Relaxed surfaces of NiBeGe2Mg2 (P-4m2)

Miller indices refer to the conventional cell with roughly a = 3.7 Å, c = 6.3 Å. A slab's termination, or an adsorbate's site, needn't be the most stable one. Unless it was free, the lattice is the bulk crystal's, which may come from another functional.

A (001) slab (3 Be, 6 Ge, 6 Mg and 3 Ni atoms), relaxed in r2SCAN:
18
Lattice="3.8398 0 0 0 3.8398 0 0 0 30.8327" pbc="T T F"
Mg 0 1.92 7.246
Ge 1.92 0 7.665
Ni 0 0 9.189
Be 1.92 1.92 9.216
Ge 0 1.92 10.635
Mg 1.92 0 11.211
Mg 0 1.92 13.381
Ge 1.92 0 13.974
Ni 0 0 15.416
Be 1.92 1.92 15.416
Ge 0 1.92 16.859
Mg 1.92 0 17.452
Mg 0 1.92 19.622
Ge 1.92 0 20.197
Ni 0 0 21.644
Be 1.92 1.92 21.617
Ge 0 1.92 23.168
Mg 1.92 0 23.587

A (111) slab (5 Be, 10 Ge, 10 Mg and 5 Ni atoms), relaxed in r2SCAN:
30
Lattice="5.4303 0 0 2.7152 6.79 0 0 0 25.6107" pbc="T T F"
Ge 1.35 0.699 7.114
Mg 4.057 1.147 7.369
Be 2.954 5.745 8.137
Ni 5.249 5.755 8.117
Mg 1.333 3.326 8.162
Ge 4.06 3.729 8.32
Ge 6.803 6.444 9.702
Mg 1.378 0.353 9.995
Be 5.299 4.62 10.242
Ni 2.821 4.623 10.278
Mg 4.069 2.22 10.715
Ge 1.355 2.853 10.972
Ge 4.07 5.43 12.163
Mg 6.783 5.874 12.398
Be 2.788 3.533 12.805
Ni 5.363 3.533 12.805
Mg 1.352 1.191 13.212
Ge 4.07 1.636 13.448
Ge 6.786 4.213 14.639
Mg 4.069 4.846 14.896
Ni 2.821 2.443 15.333
Be 5.299 2.446 15.369
Mg 6.809 6.713 15.616
Ge 1.373 0.622 15.909
Ge 4.06 3.337 17.291
Mg 6.763 3.74 17.448
Be 2.954 1.321 17.473
Ni 5.249 1.311 17.494
Mg 4.057 5.919 18.242
Ge 6.78 6.367 18.497

A (112) slab (6 Be, 12 Ge, 12 Mg and 6 Ni atoms), relaxed in r2SCAN:
36
Lattice="5.4303 0 0 0 8.2596 0 0 0 25.1764" pbc="T T F"
Mg 1.35 2.537 7.254
Ge 4.071 2.652 7.255
Ge 4.053 6.578 7.283
Be 2.976 4.614 7.829
Ni 5.226 4.656 7.799
Mg 1.345 6.938 7.757
Mg 4.058 0.439 9.019
Ge 1.344 0.92 9.483
Ni 2.862 2.851 9.514
Be 5.239 2.883 9.481
Ge 1.377 4.782 9.487
Mg 4.096 5.426 9.987
Mg 1.359 7.013 11.26
Be 2.728 1.191 11.432
Ni 5.424 1.193 11.465
Ge 4.073 3.142 11.547
Ge 4.075 7.498 11.709
Mg 1.358 3.499 11.875
Mg 4.073 5.214 13.301
Ge 1.36 1.215 13.468
Ge 1.358 5.57 13.629
Be 0.013 7.522 13.745
Ni 2.709 7.52 13.711
Mg 4.074 1.7 13.916
Mg 1.381 3.287 15.19
Ge 4.092 3.931 15.689
Be 2.524 5.83 15.696
Ni 0.147 5.861 15.663
Ge 4.059 7.793 15.694
Mg 1.342 0.014 16.157
Be 0.261 4.098 17.347
Mg 4.06 1.775 17.419
Ni 2.511 4.057 17.378
Ge 1.338 2.135 17.893
Ge 1.356 6.061 17.922
Mg 4.065 6.176 17.923

A (113) slab (7 Be, 14 Ge, 14 Mg and 7 Ni atoms), relaxed in r2SCAN:
42
Lattice="5.4303 0 0 2.7152 10.2509 0 0 0 25.7927" pbc="T T F"
Ge 4.069 1.734 7.303
Mg 1.342 1.599 7.358
Ge 4.043 5.681 8.098
Be 2.987 3.634 8.22
Ni 5.21 3.663 8.194
Mg 6.754 5.918 8.552
Mg 6.797 9.684 8.896
Be 5.19 1.788 9.523
Ge 4.064 10.099 9.506
Ni 2.883 1.703 9.58
Ge 1.365 3.512 9.906
Mg 4.052 7.415 10.248
Mg 4.088 4.005 10.51
Ge 6.768 7.658 10.779
Ni 2.633 9.565 11.373
Be 5.527 9.582 11.381
Ge 4.101 1.369 11.601
Mg 1.377 1.683 11.996
Mg 6.801 5.218 12.039
Ge 4.096 5.694 12.543
Be 2.619 7.557 12.896
Ni 5.576 7.557 12.896
Ge 4.096 9.42 13.25
Mg 4.093 3.18 13.797
Mg 6.801 9.896 13.753
Ge 1.387 3.495 14.192
Be 5.529 5.532 14.411
Ni 2.632 5.552 14.418
Ge 6.766 7.457 15.015
Mg 1.373 0.857 15.283
Mg 4.05 7.698 15.548
Ge 4.079 1.35 15.887
Ni 5.598 3.158 16.211
Be 2.475 3.074 16.271
Ge 4.063 5.013 16.284
Mg 6.796 5.429 16.896
Mg 6.754 9.195 17.241
Ni 2.494 1.199 17.599
Be 5.703 1.229 17.572
Ge 4.042 9.432 17.698
Mg 4.057 3.263 18.434
Ge 1.353 3.129 18.49
